Relaxed surfaces of MgAsSe3 (C2/m)

Miller indices refer to the conventional cell with roughly a = 6.5 Å, b = 11.3 Å, c = 7.1 Å, beta = 107.2°. A slab's termination, or an adsorbate's site, needn't be the most stable one. Unless it was free, the lattice is the bulk crystal's, which may come from another functional.

A (001) slab (4 As, 4 Mg and 12 Se atoms), relaxed in r2SCAN+rVV10:
20
Lattice="6.4971 0 0 3.2526 5.6243 0 0 0 24.7162" pbc="T T F"
Se 3.184 1.858 7.153
Se 6.547 3.798 7.153
Se 3.302 5.539 7.156
As 5.426 1.857 7.707
Mg 2.175 3.731 8.902
Mg 5.431 5.61 8.902
As 5.429 1.852 10.128
Se 1.178 1.855 10.666
Se 4.305 3.8 10.666
Se 7.554 5.533 10.666
Se 2.223 0.043 14.051
Se 5.472 1.776 14.05
Se 8.599 3.721 14.051
As 4.349 3.724 14.588
Mg 1.105 1.845 15.814
Mg 7.599 5.591 15.814
As 4.351 3.719 17.009
Se 6.475 0.038 17.56
Se 3.23 1.778 17.563
Se 6.593 3.718 17.563
